Relaxed point defects in Cs2HgF4 (I4/mmm)

Each is one defect in a periodic cell, named by the atoms that it adds and removes. Nearby atoms may have rearranged, and its site needn't be the most stable one. Unless it was free, the lattice is the bulk crystal's, which may come from another functional.

O in place of one F atom (Cs14F27Hg7O, charge -1), loosely relaxed in r2SCAN:
49
Lattice="2.3219 6.9658 -7.2571 2.3219 6.9658 7.2571 9.2877 -4.6439 0" pbc="T T T"
Cs 9.31 4.647 -5.18
Cs 4.628 4.71 -5.187
F 6.896 2.274 -4.989
F 2.369 6.872 -4.874
F 6.97 6.957 -4.949
F 9.262 0.122 -2.386
F 4.707 4.714 -2.265
F 9.275 4.512 -2.223
F 4.655 9.416 -2.224
Cs 2.295 2.324 -2.083
Cs 6.988 2.253 -2.075
Cs 6.963 6.967 -2.054
Cs 11.579 2.255 -2.021
Cs 11.646 7.034 -2.024
Hg 9.287 -4.437 -0.002
O 9.286 -2.323 -0.011
Hg 9.292 -0.209 -0.003
F 2.399 -0.043 -0.006
Hg 4.646 -0.002 -0.001
F 6.891 0.04 0
F 9.278 2.088 0.002
F 4.617 2.339 0.001
Hg 9.303 4.534 0
F 6.991 4.593 -0.001
F 11.61 4.645 0.002
F 2.405 4.658 0.001
Hg 4.684 4.671 0
F 9.239 6.905 -0.001
F 4.694 7.026 -0.001
F 6.941 9.332 -0.005
Hg 9.248 9.261 0.002
F 11.531 9.26 0.007
Hg 4.63 9.395 -0.001
F 9.314 11.591 0.002
F 4.655 11.837 0.002
Cs 11.58 2.256 2.022
Cs 11.646 7.031 2.027
Cs 2.29 2.318 2.079
Cs 6.987 2.256 2.072
Cs 6.966 6.968 2.053
F 9.273 4.515 2.223
F 4.653 9.418 2.222
F 4.709 4.715 2.265
F 9.256 0.112 2.384
F 2.349 6.86 4.87
F 6.971 6.958 4.948
F 6.905 2.278 4.992
Cs 9.308 4.641 5.179
Cs 4.625 4.71 5.184

O in place of one F atom (Cs14F27Hg7O, atomic moments summing to 0.8 μB), relaxed in r2SCAN:
49
Lattice="2.3219 6.9658 -7.2571 2.3219 6.9658 7.2571 9.2877 -4.6439 0" pbc="T T T"
Cs 9.217 4.606 -5.155
Cs 4.636 4.659 -5.184
F 6.948 2.298 -4.998
F 6.964 6.94 -4.98
F 2.329 6.951 -4.951
F 9.312 0.023 -2.298
F 4.676 4.671 -2.264
F 9.267 4.585 -2.249
F 4.653 9.361 -2.25
Cs 2.392 2.344 -2.101
Cs 6.976 2.291 -2.077
Cs 2.324 6.947 -2.056
Cs 6.966 6.95 -2.059
Cs 11.591 6.953 -2.085
Hg 9.281 -4.583 0.007
O 9.29 -2.322 0.003
Hg 9.295 -0.067 -0.004
F 2.342 0.006 -0.02
Hg 4.643 -0.011 -0.001
F 6.945 -0.013 0.02
F 9.29 2.235 -0.007
F 4.67 2.321 -0.001
F 2.361 4.648 0.023
F 6.976 4.617 0
Hg 9.291 4.593 0
F 11.609 4.624 -0.003
Hg 4.667 4.659 0.003
F 9.271 6.929 -0.009
F 4.658 6.992 0
Hg 4.644 9.327 -0.003
F 6.961 9.29 -0.003
Hg 9.272 9.259 -0.009
F 11.582 9.256 -0.025
F 9.261 11.59 -0.001
F 4.637 11.689 0
Cs 2.39 2.32 2.103
Cs 6.977 2.29 2.075
Cs 2.333 6.954 2.082
Cs 6.965 6.959 2.054
Cs 11.602 6.962 2.056
F 9.267 4.573 2.247
F 4.644 9.334 2.246
F 9.309 -0.071 2.284
F 4.686 4.676 2.269
F 6.94 2.3 4.98
F 11.612 2.438 4.975
F 6.985 6.934 4.977
Cs 9.218 4.628 5.153
Cs 4.637 4.659 5.178
